Relaxed structures: Fm-3m Ag(111) on P42/mnm TiO2(100)

10 cells of Ag(111) on 5 of TiO2(100), with [21-3] along [012]; the film is strained by −1.9% and −4.2% in the plane and +2.6% along its normal. The learned potential PET-MAD placed the film on the substrate, for up to three pairs of terminations. DFT then relaxed up to 6 Å on each side of the interface, with the rest of the substrate held and the rest of the film rigid, and the same atoms of each slab alone.

The strained slab of Fm-3m Ag(111) alone (Ag50), relaxed in r2SCAN+rVV10:
50
Lattice="-5.9148 4.5875 0 -2.9574 -9.175 0 0 0 23.04" pbc="T T F"
Ag -2.789 -7.355 6.687
Ag -5.451 -6.439 6.685
Ag -3.381 -4.604 6.687
Ag -6.043 -3.686 6.685
Ag -1.31 -2.77 6.687
Ag -3.972 -1.853 6.685
Ag -6.633 -0.933 6.687
Ag -1.901 -0.017 6.685
Ag -4.562 0.902 6.687
Ag -5.155 3.654 6.688
Ag -3.268 -8.9 9.117
Ag -3.859 -6.147 9.116
Ag -6.521 -5.229 9.116
Ag -1.789 -4.312 9.117
Ag -4.45 -3.394 9.116
Ag -7.111 -2.478 9.116
Ag -2.381 -1.558 9.117
Ag -5.042 -0.642 9.118
Ag -2.972 1.194 9.116
Ag -5.633 2.11 9.118
Ag -4.332 -7.696 11.522
Ag -2.262 -5.861 11.522
Ag -4.924 -4.943 11.522
Ag -7.585 -4.026 11.522
Ag -2.854 -3.108 11.522
Ag -5.515 -2.191 11.522
Ag -0.783 -1.273 11.522
Ag -3.445 -0.356 11.522
Ag -6.107 0.562 11.522
Ag -4.037 2.397 11.522
Ag -2.749 -7.399 13.931
Ag -5.411 -6.482 13.931
Ag -3.341 -4.647 13.931
Ag -6.002 -3.729 13.931
Ag -1.27 -2.812 13.931
Ag -3.932 -1.894 13.931
Ag -6.594 -0.977 13.931
Ag -1.862 -0.059 13.931
Ag -4.524 0.858 13.931
Ag -5.115 3.611 13.931
Ag -3.239 -8.93 16.355
Ag -3.83 -6.178 16.355
Ag -6.492 -5.26 16.355
Ag -1.76 -4.343 16.355
Ag -4.422 -3.425 16.355
Ag -7.083 -2.507 16.355
Ag -2.352 -1.59 16.355
Ag -5.013 -0.672 16.355
Ag -2.943 1.162 16.355
Ag -5.605 2.08 16.355
